Relaxed surfaces of YB6 (Pm-3m)

Miller indices refer to the conventional cell with roughly a = 4.1 Å. A slab's termination, or an adsorbate's site, needn't be the most stable one. Unless it was free, the lattice is the bulk crystal's, which may come from another functional.

A (111) slab with O added as an adsorbate (B72OY12), relaxed in RPBE with the first 42 atoms held:
85
Lattice="8.7507 5.0522 0 0 10.1045 0 0 0 23.3921" pbc="T T F"
B 0 0.935 6.534
B 2.107 4.585 6.534
B 3.726 4.585 6.534
B 7.941 4.585 6.534
B 2.917 5.987 6.534
B 0.809 9.637 6.534
B 5.024 9.637 6.534
B 6.643 9.637 6.534
B 5.834 11.039 6.534
Y 2.917 1.684 7.163
Y 0 6.736 7.163
Y 5.834 6.736 7.163
B 0 2.365 7.297
B 0.869 3.87 7.297
B 4.965 3.87 7.297
B 6.702 3.87 7.297
B 2.917 7.418 7.297
B 2.048 8.922 7.297
B 3.785 8.922 7.297
B 7.882 8.922 7.297
B 5.834 12.47 7.297
B 0.877 2.862 8.76
B 4.957 2.862 8.76
B 0 4.38 8.76
B 5.834 4.38 8.76
B 2.04 7.914 8.76
B 3.793 7.914 8.76
B 7.874 7.914 8.76
B 2.917 9.433 8.76
B 6.71 12.967 8.76
Y 0 0 9.359
Y 2.917 5.052 9.359
Y 5.834 10.104 9.359
B 2.033 2.195 9.73
B 3.801 2.195 9.73
B 0 5.715 9.73
B 5.834 5.715 9.73
B 0.884 7.247 9.73
B 4.949 7.247 9.73
B 6.718 7.247 9.73
B 2.917 10.767 9.73
B 7.866 12.299 9.73
B 2.907 2.691 11.161
B 0.901 6.214 11.154
B 4.956 6.237 11.169
B 6.712 6.237 11.169
B 0.01 7.744 11.161
B 5.834 7.777 11.17
B 2.016 11.266 11.155
B 3.791 11.275 11.16
B 7.877 11.276 11.16
Y 0.028 3.384 11.498
Y 2.893 8.443 11.499
Y 5.826 13.4 11.604
B 2.932 4.019 12.128
B 2.068 5.541 12.12
B 3.819 5.536 12.137
B 7.849 5.535 12.137
B 5.834 9.139 12.132
B 0.849 10.593 12.121
B 4.956 10.647 12.134
B 6.712 10.648 12.135
B 8.735 14.124 12.128
B 2.063 4.53 13.591
B 3.796 4.491 13.563
B 2.95 6.021 13.601
B 8.718 6.022 13.601
B 0.854 9.582 13.592
B 4.975 9.679 13.616
B 6.693 9.679 13.615
B 5.833 11.222 13.581
B 7.87 14.596 13.563
Y 0.109 6.585 13.737
Y 2.813 11.639 13.737
Y 5.835 6.986 13.861
B 0.801 3.814 14.319
B 2.969 7.483 14.322
B 8.698 7.483 14.322
B 2.115 8.866 14.32
B 3.732 8.911 14.338
B 7.935 8.911 14.338
B 5.832 12.593 14.469
B 4.954 3.891 14.576
B 6.711 3.891 14.575
O 5.833 4.906 15.235
